Relaxed structures from a DFT study of Hf in place of Al at the 180° domain wall on (21-30) in wurtzite AlN

They can include metastable forms and reference structures, such as a clean host or a free molecule. Learned potentials proposed many of the starting structures, and made any amorphous part.

The defect with the wall at one place (Al107HfN108, charge +1), relaxed in r2SCAN+rVV10:
216
Lattice="10.0516 0 0 0 8.0474 0 -0.0002 2.8696 26.946" pbc="T T T"
N 2.698 0.238 0.372
Al 4.598 0.247 0.375
N 7.723 0.238 0.372
Al 9.624 0.247 0.373
N 0.183 1.937 0.702
Al 2.085 1.928 0.705
N 5.209 1.937 0.704
Al 7.111 1.928 0.705
N 2.694 5.419 1.375
Al 4.602 5.419 1.379
N 7.718 5.419 1.375
Al 9.627 5.419 1.376
N 0.198 7.13 1.67
Al 2.073 7.126 1.661
N 5.224 7.131 1.672
Al 7.098 7.126 1.661
N 2.707 2.539 2.339
Al 4.587 2.536 2.33
N 7.733 2.539 2.339
Al 9.613 2.535 2.327
N 0.196 4.251 2.665
Al 2.077 4.258 2.658
N 5.221 4.251 2.67
Al 7.102 4.257 2.659
N 2.701 7.709 3.328
Al 4.59 7.71 3.328
N 7.727 7.709 3.329
Al 9.616 7.709 3.324
N 0.189 1.383 3.657
Al 2.079 1.382 3.656
N 5.215 1.384 3.663
Al 7.104 1.383 3.657
N 2.702 4.831 4.325
Al 4.59 4.83 4.322
N 7.727 4.831 4.327
Al 9.616 4.83 4.314
N 0.188 6.553 4.65
Al 2.08 6.556 4.644
Al 7.105 6.556 4.646
N 5.214 6.555 4.655
N 2.701 1.958 5.32
Al 4.591 1.957 5.313
N 7.727 1.958 5.322
Al 9.616 1.955 5.306
N 0.189 3.678 5.639
Al 2.079 3.681 5.638
Al 7.102 3.681 5.641
N 5.214 3.68 5.652
N 2.7 7.131 6.313
Al 4.589 7.13 6.305
N 7.725 7.13 6.316
Al 9.615 7.128 6.299
N 0.187 0.803 6.638
Al 2.077 0.806 6.634
N 5.211 0.806 6.649
Al 7.101 0.806 6.636
N 2.7 4.257 7.304
Al 4.588 4.257 7.298
N 7.723 4.257 7.31
Al 9.611 4.257 7.277
N 0.185 5.974 7.633
Al 2.076 5.979 7.626
N 5.21 5.98 7.642
Al 7.098 5.98 7.63
N 2.695 1.383 8.306
Al 4.585 1.382 8.296
N 7.722 1.381 8.307
Al 9.612 1.378 8.279
N 0.182 3.106 8.605
Al 2.074 3.108 8.613
N 5.209 3.107 8.637
Al 7.096 3.105 8.618
Al 9.608 6.547 9.273
N 2.693 6.553 9.297
Al 4.584 6.556 9.289
N 7.72 6.552 9.303
N 0.181 8.264 9.61
Al 2.073 8.274 9.615
N 5.206 8.28 9.635
Al 7.093 8.275 9.617
Al 9.601 3.697 10.225
N 2.694 3.694 10.281
Al 4.578 3.692 10.276
N 7.714 3.677 10.3
N 0.172 5.406 10.635
Al 2.07 5.412 10.617
N 5.206 5.409 10.631
Al 7.092 5.407 10.621
Al 9.599 8.827 11.241
N 2.693 8.843 11.29
Al 4.579 8.843 11.287
N 7.711 8.86 11.294
N 0.224 2.502 11.502
Al 2.12 2.524 11.58
N 5.16 2.535 11.623
Al 7.034 2.523 11.584
N 2.691 5.992 12.279
Al 4.577 5.992 12.277
N 7.714 5.973 12.297
Al 9.601 6.039 12.266
N 0.168 7.747 12.626
Al 2.066 7.712 12.62
N 5.206 7.709 12.629
Al 7.089 7.704 12.618
N 2.638 3.113 13.287
Al 4.555 3.109 13.292
N 7.595 3.104 13.286
Hf 9.627 3.113 13.296
N 5.168 4.836 13.622
Al 2.122 4.874 13.637
Al 7.034 4.859 13.634
N 0.235 4.97 13.649
Al 9.596 8.239 14.324
N 2.701 8.259 14.289
Al 4.572 8.268 14.299
N 7.723 8.28 14.285
Al 2.15 1.926 14.631
N 5.137 1.948 14.603
Al 7.031 1.914 14.601
N 0.225 1.866 14.69
N 2.697 5.429 15.281
Al 4.593 5.444 15.279
N 7.718 5.414 15.254
Al 9.616 5.467 15.315
N 0.179 7.134 15.631
Al 2.082 7.118 15.615
N 5.213 7.131 15.597
Al 7.107 7.112 15.602
N 7.192 2.522 16.329
Al 0.323 2.537 16.423
N 2.213 2.54 16.363
Al 5.284 2.547 16.367
Al 2.807 4.237 16.701
N 4.705 4.247 16.678
Al 7.806 4.211 16.68
N 9.72 4.224 16.668
N 7.22 7.71 17.341
Al 0.284 7.724 17.387
N 2.191 7.72 17.354
Al 5.309 7.715 17.365
Al 7.828 9.421 17.646
Al 2.819 9.42 17.67
N 4.688 9.425 17.656
N 9.706 9.429 17.672
Al 0.29 4.834 18.322
N 2.17 4.839 18.316
Al 5.323 4.836 18.321
N 7.203 4.832 18.306
N 9.71 6.547 18.65
N 4.686 6.55 18.645
Al 7.829 6.553 18.648
Al 2.805 6.557 18.654
Al 0.288 10.007 19.34
N 2.177 10.007 19.313
Al 5.317 10.008 19.325
N 7.205 10.004 19.301
N 4.69 3.683 19.635
Al 7.826 3.679 19.646
N 9.716 3.683 19.637
Al 2.8 3.682 19.651
Al 0.287 7.125 20.32
N 2.176 7.129 20.305
Al 5.313 7.128 20.315
N 7.202 7.126 20.299
N 9.713 8.848 20.639
Al 2.798 8.853 20.645
N 4.689 8.852 20.632
Al 7.822 8.851 20.638
Al 0.285 4.255 21.306
N 2.174 4.257 21.297
Al 5.31 4.254 21.303
N 7.2 4.255 21.292
Al 2.798 5.979 21.637
N 4.687 5.977 21.627
Al 7.822 5.978 21.634
N 9.712 5.975 21.63
Al 0.283 9.425 22.305
N 2.174 9.428 22.296
Al 5.309 9.426 22.301
N 7.2 9.427 22.291
Al 2.799 3.105 22.625
N 4.687 3.104 22.619
Al 7.824 3.104 22.622
N 9.712 3.103 22.619
Al 0.284 6.551 23.291
N 2.174 6.551 23.287
Al 5.31 6.552 23.29
N 7.199 6.55 23.285
Al 2.799 8.272 23.62
N 4.688 8.273 23.618
Al 7.824 8.272 23.617
N 9.713 8.272 23.62
Al 0.287 3.677 24.285
N 2.168 3.684 24.277
Al 5.313 3.677 24.285
N 7.194 3.683 24.275
Al 2.802 5.399 24.617
N 4.682 5.395 24.608
Al 7.827 5.398 24.616
N 9.707 5.394 24.608
Al 0.291 8.856 25.285
N 2.165 8.852 25.276
Al 5.317 8.856 25.284
N 7.191 8.851 25.274
Al 2.788 10.563 25.567
N 4.697 10.563 25.571
Al 7.813 10.563 25.566
N 9.722 10.563 25.57
Al 0.278 6.006 26.241
N 2.18 5.997 26.244
Al 5.304 6.006 26.241
N 7.206 5.997 26.243
Al 2.792 7.688 26.571
N 4.693 7.696 26.574
Al 7.816 7.687 26.57
N 9.717 7.696 26.573

The defect with the wall at one place (Al107HfN108, charge +1), relaxed in r2SCAN+rVV10:
216
Lattice="10.0516 0 0 0 8.0474 0 -0.0002 2.8696 26.946" pbc="T T T"
N 2.698 0.238 0.372
Al 4.599 0.247 0.374
N 7.723 0.238 0.372
Al 9.624 0.247 0.374
N 0.184 1.937 0.701
Al 2.086 1.928 0.704
N 5.209 1.938 0.703
Al 7.111 1.928 0.704
N 2.694 5.419 1.375
Al 4.602 5.419 1.379
N 7.718 5.419 1.375
Al 9.627 5.419 1.376
N 0.198 7.13 1.67
Al 2.073 7.126 1.661
N 5.224 7.131 1.672
Al 7.098 7.126 1.662
N 2.707 2.539 2.338
Al 4.588 2.536 2.329
N 7.733 2.539 2.339
Al 9.613 2.536 2.326
N 0.196 4.251 2.666
Al 2.077 4.258 2.658
N 5.221 4.252 2.671
Al 7.102 4.258 2.66
N 2.702 7.71 3.328
Al 4.59 7.71 3.328
N 7.727 7.709 3.329
Al 9.616 7.71 3.325
N 0.189 1.384 3.657
Al 2.079 1.383 3.656
N 5.215 1.385 3.662
Al 7.105 1.383 3.657
N 2.703 4.832 4.325
Al 4.591 4.831 4.322
N 7.727 4.832 4.327
Al 9.616 4.831 4.314
Al 2.081 6.556 4.644
Al 7.106 6.557 4.646
N 0.188 6.554 4.65
N 5.214 6.555 4.655
N 2.701 1.959 5.32
Al 4.591 1.958 5.312
N 7.727 1.959 5.322
Al 9.617 1.956 5.305
N 0.189 3.679 5.639
Al 2.079 3.682 5.638
Al 7.102 3.682 5.642
N 5.214 3.681 5.652
N 2.7 7.132 6.313
Al 4.59 7.131 6.305
N 7.725 7.131 6.316
Al 9.616 7.13 6.299
N 0.187 0.805 6.637
Al 2.077 0.807 6.633
N 5.212 0.808 6.648
Al 7.101 0.807 6.635
N 2.7 4.258 7.305
Al 4.589 4.258 7.298
N 7.723 4.258 7.311
Al 9.611 4.258 7.277
N 0.185 5.975 7.633
Al 2.077 5.979 7.626
N 5.21 5.981 7.643
Al 7.098 5.981 7.63
N 2.695 1.384 8.305
Al 4.586 1.384 8.295
N 7.723 1.383 8.306
Al 9.612 1.38 8.278
N 0.182 3.108 8.606
Al 2.074 3.109 8.614
N 5.209 3.108 8.638
Al 7.096 3.107 8.621
Al 9.608 6.549 9.274
N 2.693 6.554 9.297
Al 4.584 6.556 9.29
N 7.72 6.554 9.304
N 0.182 8.265 9.608
Al 2.073 8.275 9.613
N 5.207 8.28 9.632
Al 7.093 8.278 9.616
Al 9.6 3.701 10.225
N 2.695 3.695 10.282
Al 4.578 3.694 10.277
N 7.714 3.68 10.303
N 0.171 5.41 10.637
Al 2.07 5.413 10.618
N 5.205 5.411 10.634
Al 7.091 5.411 10.623
Al 9.599 8.828 11.237
N 2.695 8.843 11.285
Al 4.579 8.843 11.282
N 7.712 8.863 11.292
N 0.225 2.503 11.499
Al 2.122 2.524 11.581
N 5.16 2.534 11.623
Al 7.035 2.524 11.59
N 2.69 5.994 12.283
Al 4.578 5.992 12.282
N 7.713 5.981 12.301
Al 9.601 6.04 12.271
Al 2.068 7.717 12.618
N 5.206 7.712 12.624
Al 7.089 7.714 12.619
N 0.17 7.753 12.624
N 2.63 3.103 13.291
Al 4.56 3.106 13.29
N 7.596 3.103 13.289
Hf 9.631 3.106 13.294
N 5.159 4.838 13.627
Al 2.122 4.871 13.633
Al 7.034 4.861 13.627
N 0.224 4.966 13.653
Al 9.601 8.233 14.323
N 2.701 8.264 14.284
Al 4.579 8.263 14.293
N 7.723 8.288 14.285
N 5.171 1.949 14.623
N 0.239 1.871 14.732
Al 2.123 1.928 14.665
Al 7.038 1.932 14.658
N 2.708 5.409 15.304
Al 4.578 5.415 15.316
N 7.727 5.397 15.277
Al 9.597 5.44 15.354
N 0.174 7.122 15.623
Al 2.085 7.119 15.602
N 5.205 7.121 15.587
Al 7.106 7.116 15.59
N 7.725 2.54 16.254
Al 9.626 2.547 16.335
N 2.702 2.554 16.279
Al 4.596 2.564 16.28
N 0.182 4.246 16.593
Al 2.089 4.243 16.605
Al 7.111 4.236 16.597
N 5.215 4.252 16.59
N 2.187 7.713 17.343
N 7.21 7.7 17.334
Al 0.288 7.724 17.377
Al 5.306 7.715 17.352
Al 2.803 9.398 17.697
N 4.705 9.409 17.673
Al 7.807 9.389 17.693
N 9.709 9.401 17.71
N 2.186 4.841 18.342
N 7.22 4.836 18.336
Al 0.281 4.842 18.368
Al 5.309 4.841 18.358
Al 2.809 6.549 18.646
Al 7.833 6.546 18.644
N 4.683 6.551 18.638
N 9.709 6.55 18.647
Al 0.293 10.005 19.336
N 2.173 10.009 19.314
Al 5.316 10.005 19.317
N 7.195 10.008 19.312
Al 2.804 3.682 19.644
N 4.684 3.675 19.636
Al 7.828 3.679 19.643
N 9.71 3.674 19.642
Al 0.288 7.131 20.319
N 2.177 7.131 20.298
Al 5.314 7.132 20.311
N 7.203 7.13 20.295
Al 2.799 8.852 20.647
N 4.688 8.853 20.633
Al 7.824 8.851 20.646
N 9.714 8.851 20.644
Al 0.287 4.252 21.31
N 2.175 4.254 21.296
Al 5.312 4.252 21.305
N 7.2 4.253 21.294
Al 2.797 5.978 21.631
N 4.688 5.976 21.621
Al 7.822 5.977 21.63
N 9.713 5.975 21.626
Al 0.283 9.425 22.308
N 2.175 9.428 22.296
Al 5.308 9.426 22.301
N 7.2 9.428 22.295
Al 2.799 3.105 22.625
N 4.687 3.104 22.619
Al 7.824 3.105 22.624
N 9.712 3.103 22.622
N 7.2 6.55 23.282
Al 0.284 6.551 23.289
N 2.175 6.55 23.283
Al 5.31 6.551 23.286
Al 2.799 8.271 23.619
N 4.688 8.272 23.618
Al 7.824 8.271 23.619
N 9.713 8.271 23.621
Al 0.287 3.677 24.287
N 2.168 3.683 24.277
Al 5.313 3.677 24.285
N 7.194 3.683 24.276
Al 2.802 5.399 24.615
N 4.682 5.395 24.606
Al 7.827 5.399 24.615
N 9.708 5.395 24.607
Al 0.291 8.855 25.286
N 2.166 8.851 25.275
Al 5.317 8.855 25.284
N 7.191 8.851 25.275
Al 2.788 10.563 25.567
N 4.697 10.563 25.571
Al 7.813 10.563 25.567
N 9.722 10.562 25.571
Al 0.279 6.006 26.24
N 2.181 5.997 26.242
Al 5.304 6.006 26.24
N 7.206 5.997 26.242
Al 2.792 7.687 26.571
N 4.693 7.696 26.574
Al 7.816 7.687 26.571
N 9.717 7.695 26.574
